Relaxed crystal structures

PtTe5 (P2/m), relaxed in r2SCAN+rVV10:
{"group": "P2/m", "cell": {"a": 5.139, "b": 4.115, "c": 8.27, "beta": 91.21}, "sites": [["Pt", "1a", 0, 0, 0], ["Te", "1f", 0, 0.5, 0.5], ["Te", "2m", 0.2623, 0, 0.288], ["Te", "2n", 0.2905, 0.5, 0.8847]]}

LiSc3Te4 (I4/mmm), relaxed in r2SCAN+rVV10:
{"group": "I4/mmm", "cell": {"a": 5.851, "c": 11.73}, "sites": [["Li", "2a", 0, 0, 0], ["Sc", "2b", 0, 0, 0.5], ["Sc", "4d", 0, 0.5, 0.25], ["Te", "4c", 0, 0.5, 0], ["Te", "4e", 0, 0, 0.2479]]}

Sc4SbTe3 (I4/mmm), relaxed in r2SCAN+rVV10:
{"group": "I4/mmm", "cell": {"a": 5.857, "c": 11.736}, "sites": [["Sc", "4c", 0, 0.5, 0], ["Sc", "4e", 0, 0, 0.2422], ["Sb", "2a", 0, 0, 0], ["Te", "2b", 0, 0, 0.5], ["Te", "4d", 0, 0.5, 0.25]]}

Hf5Te4 (I4/m), relaxed in r2SCAN+rVV10:
{"group": "I4/m", "cell": {"a": 10.659, "c": 3.777}, "sites": [["Hf", "2a", 0, 0, 0], ["Hf", "8h", 0.3104, 0.3682, 0], ["Te", "8h", 0.0514, 0.2851, 0]]}

Cu2SiTe3 (Imm2), relaxed in r2SCAN+rVV10:
{"group": "Imm2", "cell": {"a": 12.446, "b": 4.213, "c": 5.868}, "sites": [["Si", "2a", 0, 0, 0], ["Cu", "4c", 0.3338, 0, 0.0266], ["Te", "2b", 0, 0.5, 0.2703], ["Te", "4c", 0.1693, 0, 0.7667]]}

Sc4SbTe3 (P63/mmc), relaxed in r2SCAN+rVV10:
{"group": "P6_3/mmc", "cell": {"a": 4.15, "c": 27.176}, "sites": [["Sb", "2a", 0, 0, 0], ["Sc", "4f", "1/3", "2/3", 0.0584], ["Sc", "4f", "1/3", "2/3", 0.188], ["Te", "4f", "1/3", "2/3", 0.6247], ["Te", "2b", 0, 0, 0.25]]}

PtTe5 (P-3m1), relaxed in r2SCAN+rVV10:
{"group": "P-3m1", "cell": {"a": 4.122, "c": 11.648}, "sites": [["Pt", "1a", 0, 0, 0], ["Te", "2d", "1/3", "2/3", 0.114], ["Te", "2d", "1/3", "2/3", 0.6616], ["Te", "1b", 0, 0, 0.5]]}
